Relaxed surfaces of CuSi2GaP4 (I-4)

Miller indices refer to the conventional cell with roughly a = 5.3 Å, c = 10.4 Å. A slab's termination, or an adsorbate's site, needn't be the most stable one. Unless it was free, the lattice is the bulk crystal's, which may come from another functional.

A (110) slab (3 Cu, 3 Ga, 12 P and 6 Si atoms), relaxed in r2SCAN with the first 8 atoms held:
24
Lattice="6.4348 0 0 -2.0647 6.0946 0 0 0 23.5782" pbc="T T F"
Si 3.217 0 10.821
P 3.172 2.263 10.82
Ga -1.032 3.047 10.821
P -1.005 5.412 10.822
P 2.255 5.306 12.634
Si 0 0 12.696
Cu 2.185 3.047 12.696
P 0.069 2.256 12.758
P -1.097 5.381 6.555
P 3.174 2.497 7.013
Ga 2.855 0.175 7.494
Si 5.119 3.504 7.617
Cu -1.922 5.909 8.735
P 0.034 2.203 8.849
Si 2.139 3.048 8.941
P 2.272 5.312 9.008
P -1.047 5.292 14.53
P 3.282 2.316 14.561
Si -1.007 3.028 14.616
Ga 1.195 6.051 14.663
Si 1.901 3.345 15.945
Cu 6.125 0.194 16.001
P -0.003 2.374 16.476
P 2.149 5.348 16.688

A (100) slab (4 Cu, 4 Ga, 16 P and 8 Si atoms), relaxed in r2SCAN:
32
Lattice="5.303 0 0 0 10.4588 0 0 0 24.6595" pbc="T T F"
P 0.949 8.441 7.016
P 4.632 6.822 7.095
Si 2.674 7.74 8.339
Si 0.322 5.279 8.503
Cu 0.365 10.034 8.508
Ga 2.082 3.464 8.758
P 1.257 1.332 9.613
P 3.875 9.243 9.568
P 4.154 4.022 9.685
P 1.559 6.506 9.857
Si 2.611 0.037 10.936
Ga 0.001 7.886 10.948
Si 5.259 2.561 11.02
Cu 2.76 5.109 11.089
P 3.941 1.249 12.28
P 1.271 3.946 12.312
P 1.381 9.175 12.348
P 4.013 6.478 12.379
Si 2.696 7.79 13.64
Cu 5.195 10.338 13.57
Ga 2.65 2.657 13.711
Si 0.04 5.266 13.723
P 1.093 1.277 14.802
P 1.395 6.561 15.047
P 3.8 9.252 14.975
P 4.079 4.013 15.092
Ga 0.569 8.694 15.902
Si 2.329 0.05 16.156
Cu 2.286 4.805 16.151
Si 5.281 2.51 16.32
P 3.323 1.593 17.564
P 1.703 3.211 17.643

A (102) slab (6 Cu, 6 Ga, 24 P and 12 Si atoms), relaxed in r2SCAN with the first 16 atoms held:
48
Lattice="5.303 0 0 0 14.8954 0 0 0 23.5799" pbc="T T F"
P 4.02 12.979 10.793
P 4.022 1.813 10.925
Si 0 3.672 10.86
P 3.934 5.467 10.857
Ga 0 7.396 10.86
P 3.932 9.322 10.864
Cu 0 11.12 10.86
Si 0 14.843 10.86
Cu 2.651 1.784 12.722
P 1.369 3.644 12.655
Si 2.651 5.508 12.722
Si 2.651 9.232 12.722
P 1.283 11.027 12.719
Ga 2.651 12.955 12.722
P 1.281 14.882 12.726
P 1.371 7.373 12.786
P 3.993 5.57 6.697
P 3.814 1.967 6.884
P 3.757 13.056 6.968
P 3.832 9.184 7.119
Cu 4.857 0.065 7.533
Si 4.813 3.738 7.605
Ga 4.955 11.229 7.646
Si 4.888 7.304 7.654
Cu 2.863 5.565 8.804
Ga 2.668 1.804 8.916
P 1.394 7.334 8.949
Si 2.72 13.051 8.915
P 1.289 3.815 8.997
Si 2.609 9.278 9.007
P 1.264 14.806 8.972
P 1.424 11.167 9.105
P 4.04 1.683 14.499
P 4.066 9.169 14.535
Ga 5.247 3.67 14.562
P 3.935 5.634 14.564
Si 0.042 14.714 14.624
Si 0.048 11.083 14.674
P 4.005 12.912 14.667
Cu 0.213 7.319 14.768
Si 2.291 1.768 15.768
Si 2.177 5.626 15.939
Cu 2.244 12.915 16.025
Ga 2.232 9.194 16.056
P 1.302 3.645 16.517
P 1.244 14.887 16.484
P 1.061 11.085 16.622
P 1.246 7.278 16.928

A (001) slab (6 Cu, 6 Ga, 24 P and 12 Si atoms), relaxed in r2SCAN with the first 16 atoms held:
48
Lattice="7.4995 0 0 0 7.4995 0 0 0 28.5694" pbc="T T F"
Si 0 0 12.299
Cu 3.75 0 12.299
Cu 0 3.75 12.299
Si 3.75 3.75 12.299
P 1.874 0.062 13.558
P 1.876 3.687 13.558
P 5.623 3.812 13.558
P 5.626 7.437 13.558
Si 1.875 1.875 14.914
Ga 5.625 1.875 14.914
Ga 1.875 5.625 14.914
Si 5.625 5.625 14.914
P 0.062 1.876 16.27
P 3.687 1.874 16.27
P 3.812 5.626 16.27
P 7.437 5.623 16.27
Si 3.722 0.81 7.288
Si 0.027 2.94 7.288
Cu 0.018 0.678 7.487
Cu 3.732 3.072 7.487
P 1.82 3.857 8.247
P 1.93 7.393 8.247
P 5.562 0.047 8.321
P 5.688 3.703 8.321
Ga 1.875 1.875 9.662
Si 5.625 1.875 9.699
Si 1.875 5.625 9.667
Ga 5.625 5.625 9.682
P 0.064 5.628 11.023
P 3.685 5.621 11.023
P 3.806 1.863 11.054
P 7.443 1.887 11.054
Si 3.75 0 17.523
Si 0 3.75 17.523
Cu 0 0 17.553
Cu 3.75 3.749 17.553
P 5.573 0.054 18.794
P 5.676 3.696 18.794
P 1.824 3.804 18.793
P 1.926 7.445 18.793
Ga 1.875 1.875 20.216
Si 5.625 1.875 20.154
Si 1.875 5.625 20.154
Ga 5.625 5.625 20.217
P 7.438 1.123 21.45
P 3.811 2.627 21.45
P 3.688 4.872 21.45
P 0.062 6.377 21.45

A (103) slab (8 Cu, 8 Ga, 32 P and 16 Si atoms), relaxed in r2SCAN with the first 22 atoms held:
64
Lattice="9.8818 0 0 2.8458 10.217 0 0 0 25.7925" pbc="T T F"
P 4.204 0.252 11.092
P 5.627 5.361 11.092
Cu 6.958 3.567 11.44
Cu 8.381 8.675 11.44
P 9.071 4.309 11.738
P 10.494 9.418 11.738
Si 10.476 2.587 12.168
Si 11.899 7.695 12.168
P 2.687 3.333 12.596
P 4.11 8.442 12.596
Si 4.112 1.607 12.896
Si 5.535 6.716 12.896
P 6.176 2.453 13.245
P 7.599 7.562 13.245
Ga 7.63 0.627 13.625
Ga 9.053 5.736 13.625
P 9.817 1.441 14.006
P 11.24 6.55 14.006
Cu 2.689 4.756 14.353
Cu 4.112 9.864 14.353
P 3.38 0.39 14.652
P 4.803 5.498 14.652
P 4.752 0.224 7.462
P 5.617 4.74 7.716
Si 2.526 0.161 7.778
P 9.909 4.128 8.03
P 11.239 9.455 7.99
Ga 7.655 3.662 8.333
Ga 9.054 8.839 8.356
Cu 1.47 2.24 8.465
P 3.897 3.456 8.662
P 4.83 8.339 8.718
Cu 2.663 7.886 8.887
Si 6.13 6.469 9.202
Si 4.9 1.51 9.281
P 8.285 7.096 9.654
P 6.995 2.037 9.812
Si 8.426 0.319 9.903
Si 9.807 5.385 9.864
P 0.605 1.26 10.328
P 1.957 6.344 10.316
Ga 3.453 4.56 10.697
Ga 4.861 9.65 10.724
Si 6.168 3.791 15.08
Si 7.655 8.873 15.051
P 8.26 4.533 15.548
P 9.73 9.651 15.545
Si 9.538 2.708 15.852
Si 11.158 7.855 15.866
P 1.782 3.424 15.993
P 3.43 8.534 16.123
Ga 3.421 1.852 16.494
Ga 5.02 6.795 16.608
Cu 8.722 6.212 16.939
P 7.137 7.816 16.986
P 5.343 3.068 17.074
Si 2.341 5.115 17.186
Si 0.735 0.106 17.337
Cu 6.577 0.788 17.347
P 8.913 1.482 17.617
P 10.763 6.693 17.731
P 4.41 4.937 18.057
Si 7.46 9.806 18.092
P 2.631 0.662 18.397

A (121) slab (5 Cu, 5 Ga, 20 P and 10 Si atoms), relaxed in r2SCAN with the first 14 atoms held:
40
Lattice="6.4348 0 0 0.1204 9.8811 0 0 0 25.3676" pbc="T T F"
Cu 2.185 4.242 10.781
P 3.311 8.404 11.099
Si 1.153 7.773 11.359
P 2.115 2.177 11.696
Si 6.435 1.423 11.937
P 1.199 5.68 12.219
Ga 5.403 4.954 12.516
P 6.486 9.193 12.736
Cu 4.37 8.485 13.094
P 5.375 2.766 13.412
Si 3.217 2.134 13.672
P 4.3 6.419 14.009
Si 2.185 5.665 14.25
P 3.263 0.041 14.532
P 4.065 4.134 7.223
P 3.579 6.352 7.49
P 2.375 0.692 7.851
Si 2.363 2.834 7.927
Ga 1.465 6.276 8.422
Cu 0.394 0.176 8.777
P 0.904 4.138 8.851
Si 5.206 3.57 9.141
P 6.518 7.899 9.33
Si 4.38 6.985 9.594
P 5.366 1.44 9.879
Ga 3.123 0.69 10.134
P 4.274 4.983 10.549
Ga 1.161 9.2 14.843
P 2.063 3.55 15.024
Cu 6.329 2.958 15.497
P 1.041 6.972 15.679
Si 5.301 6.331 16.062
P 6.4 0.86 16.322
Si 4.47 9.806 16.599
Ga 3.64 3.312 16.763
P 5.56 4.407 17.144
Cu 2.297 7.709 17.355
P 4.51 7.801 17.552
Si 1.56 9.832 17.773
P 3.219 1.321 17.962

A (211) slab (5 Cu, 5 Ga, 20 P and 10 Si atoms), relaxed in r2SCAN with the first 15 atoms held:
40
Lattice="6.4348 0 0 -0.1204 9.8811 0 0 0 25.3838" pbc="T T F"
Cu 4.25 1.396 10.539
P 2.133 2.152 10.782
Si 3.097 7.747 11.117
P 0.939 8.379 11.375
Si 2.065 4.216 11.696
P -0.05 4.922 12.053
Ga 1.032 0.685 12.274
P 5.236 1.41 12.573
Cu 6.314 7.035 12.852
P 4.198 7.791 13.095
Si 5.282 3.504 13.43
P 3.124 4.136 13.688
Si 4.129 9.854 14.009
P 2.135 0.68 14.366
Ga 3.097 6.324 14.587
P 2.108 3.502 7.381
Si 3.824 2.252 7.8
P 0.896 0.026 7.853
Ga 3.059 9.873 8.13
P 6.266 6.469 8.192
Cu 1.774 5.417 8.532
Si 1.027 2.109 8.754
P 5.402 2.878 9.161
Si -0.001 8.346 9.315
P 4.335 9.094 9.837
Ga 5.393 5.137 9.874
P 3.104 5.658 10.287
P 0.864 7.04 14.762
Cu 2.236 2.802 15.363
P 0.014 3.524 15.423
Si 0.976 9.003 15.841
P 5.171 9.797 16.037
Si -0.039 5.645 16.241
Ga 4.848 2.204 16.503
P 4.319 6.326 16.649
Cu 3.717 8.431 17.04
Si 2.896 4.813 17.367
P 2.935 2.672 17.661
P 1.666 8.345 17.916
P 1.186 6.104 18.1

A (101) slab (6 Cu, 6 Ga, 24 P and 12 Si atoms), relaxed in r2SCAN with the first 20 atoms held:
48
Lattice="6.4348 0 0 -2.0647 9.6637 0 0 0 28.937" pbc="T T F"
P 3.263 2.939 11.8
P -0.987 7.771 11.8
Ga 1.032 2.443 12.408
Ga 3.217 7.275 12.408
P -0.07 4.444 13.017
P 2.115 9.276 13.017
Si 4.25 3.898 13.59
Si 0 8.73 13.59
P 1.005 0.951 14.242
P 3.19 5.783 14.242
Si 5.282 0.521 14.772
Si 1.032 5.353 14.772
P 4.181 2.427 15.301
P -0.069 7.259 15.301
Cu 2.065 1.976 15.955
Cu 4.25 6.808 15.955
P 1.078 3.927 16.529
P 3.263 8.759 16.529
Ga 5.282 3.431 17.137
Ga 1.032 8.263 17.137
P 1.424 6.089 7.37
P 1.98 4.006 8.133
Ga -0.686 6.496 8.24
P 4.353 8.328 8.215
Si 2.257 7.648 8.916
Si 0.208 3.146 9.203
P 1.183 9.612 9.222
P 5.211 4.737 9.577
Si -0.872 9.169 9.969
Si 3.071 4.426 10.133
P -0.028 1.398 10.521
P 2.091 6.319 10.688
Cu 4.228 0.931 11.115
Cu -0.034 5.813 11.217
P 1.996 0.576 17.661
P 4.165 5.442 17.787
Si 6.366 0.007 18.365
Si 2.045 4.867 18.357
P 5.243 1.904 18.927
P 0.967 6.791 19.02
Si 3.189 1.04 19.548
Si -1.225 6.458 19.575
P 2.02 3.13 19.994
Cu 2.029 8.491 20.068
P 4.291 8.425 20.196
Cu -0.234 3.354 20.368
Ga 3.81 4.164 20.908
P -0.852 5.278 21.505

A (110) slab (6 Cu, 6 Ga, 24 P and 12 Si atoms), relaxed in r2SCAN:
48
Lattice="7.4995 0 0 0 10.4588 0 0 0 25.5142" pbc="T T F"
P 5.642 1.266 6.947
P 1.824 1.355 7.17
Cu 3.743 0.309 7.59
Si 7.445 0.391 7.683
Ga 5.612 2.676 8.865
P 0.096 4.034 8.932
Si 5.525 7.57 8.858
P 7.336 8.989 8.866
Si 1.925 2.675 8.987
P 3.702 4.009 8.968
P 3.843 9.119 9.067
Ga 1.815 8.074 9.475
P 1.879 1.247 10.805
P 5.615 6.434 10.826
Cu 0.045 10.349 10.751
Si 3.768 0.017 10.912
P 5.674 1.231 10.851
Si 7.466 5.141 10.866
Cu 3.758 5.153 10.879
P 1.872 6.389 11.049
Si 5.639 2.551 12.677
P 3.792 3.906 12.75
P 0.076 9.166 12.715
Ga 1.853 2.551 12.758
P 7.423 3.937 12.8
Si 1.86 7.78 12.837
Ga 5.646 7.781 12.756
P 3.707 9.135 12.764
P 5.627 1.16 14.465
Si 3.732 5.246 14.603
Si 0.033 10.37 14.648
Cu 3.742 10.383 14.635
P 1.884 1.204 14.689
P 1.826 6.461 14.663
P 5.621 6.476 14.709
Cu 7.455 5.12 14.763
Ga 5.685 2.844 16.04
P 3.657 3.889 16.447
Si 5.574 7.904 16.528
P 3.798 9.239 16.547
P 0.164 3.76 16.648
Ga 1.888 7.906 16.649
P 7.403 9.263 16.582
Si 1.974 2.341 16.656
Si 0.054 5.62 17.831
Cu 3.757 5.539 17.925
P 5.676 6.585 18.344
P 1.857 6.495 18.567
